Relaxed crystal structures

HgCdOSe (Pca21), relaxed in r2SCAN+rVV10:
{"group": "Pca2_1", "cell": {"a": 6.628, "b": 7.899, "c": 6.419}, "sites": [["Hg", "4a", 0.0242, 0.1363, 0], ["Cd", "4a", 0.1276, 0.5738, 0.1179], ["O", "4a", 0.0844, 0.5972, 0.4528], ["Se", "4a", 0.0688, 0.1707, 0.4228]]}

Hg2Cd (I4/mmm), relaxed in r2SCAN+rVV10:
{"group": "I4/mmm", "cell": {"a": 3.996, "c": 8.582}, "sites": [["Hg", "4e", 0, 0, 0.3329], ["Cd", "2a", 0, 0, 0]]}

Hg5Cd2 (C2/m), relaxed in r2SCAN+rVV10:
{"group": "C2/m", "cell": {"a": 29.642, "b": 3.738, "c": 2.985, "beta": 94.77}, "sites": [["Hg", "2a", 0, 0, 0], ["Hg", "4i", 0.1338, 0, 0.1371], ["Hg", "4i", 0.2883, 0, 0.9271], ["Cd", "4i", 0.4326, 0, 0.4338]]}

Hg6Cd (P4/mmm), relaxed in r2SCAN+rVV10:
{"group": "P4/mmm", "cell": {"a": 4.385, "c": 9.06}, "sites": [["Hg", "1a", 0, 0, 0], ["Hg", "1d", 0.5, 0.5, 0.5], ["Hg", "4i", 0, 0.5, 0.2319], ["Cd", "1b", 0, 0, 0.5]]}

Hg5Cd3 (C2/m), relaxed in r2SCAN+rVV10:
{"group": "C2/m", "cell": {"a": 5.539, "b": 15.272, "c": 8.933, "beta": 101.78}, "sites": [["Hg", "4i", 0.226, 0, 0.4374], ["Hg", "8j", 0.0903, 0.1705, 0.6887], ["Hg", "8j", 0.1064, 0.3963, 0.8381], ["Cd", "4g", 0, 0.2206, 0], ["Cd", "4h", 0, 0.3294, 0.5], ["Cd", "4i", 0.1453, 0, 0.8712]]}

Hg3Cd2 (Fdd2), relaxed in r2SCAN+rVV10:
{"group": "Fdd2", "cell": {"a": 15.463, "b": 19.18, "c": 3.23}, "sites": [["Hg", "8a", 0, 0, 0], ["Hg", "16b", 0.1039, 0.1499, 0.512], ["Cd", "16b", 0.0638, 0.2934, 0.2542]]}

Hg13Cd2 (R-3m), relaxed in r2SCAN+rVV10:
{"group": "R-3m", "cell": {"a": 8.336, "c": 18.797}, "sites": [["Hg", "3a", 0, 0, 0], ["Hg", "18h", 0.1247, 0.8753, 0.5679], ["Hg", "18h", 0.127, 0.873, 0.729], ["Cd", "6c", 0, 0, 0.1497]]}

Hg7Cd4 (P-6m2), relaxed in r2SCAN+rVV10:
{"group": "P-6m2", "cell": {"a": 9.637, "c": 3.209}, "sites": [["Hg", "1a", 0, 0, 0], ["Hg", "3j", 0.5432, 0.4568, 0], ["Hg", "3k", 0.1857, 0.8143, 0.5], ["Cd", "1c", "1/3", "2/3", 0], ["Cd", "3k", 0.8385, 0.1615, 0.5]]}

HgCdSe2 (P-421m), relaxed in r2SCAN+rVV10:
{"group": "P-42_1m", "cell": {"a": 6.063, "c": 6.068}, "sites": [["Cd", "2a", 0, 0, 0], ["Hg", "2c", 0, 0.5, 0.3716], ["Se", "4e", 0.2833, 0.7833, 0.2555]]}
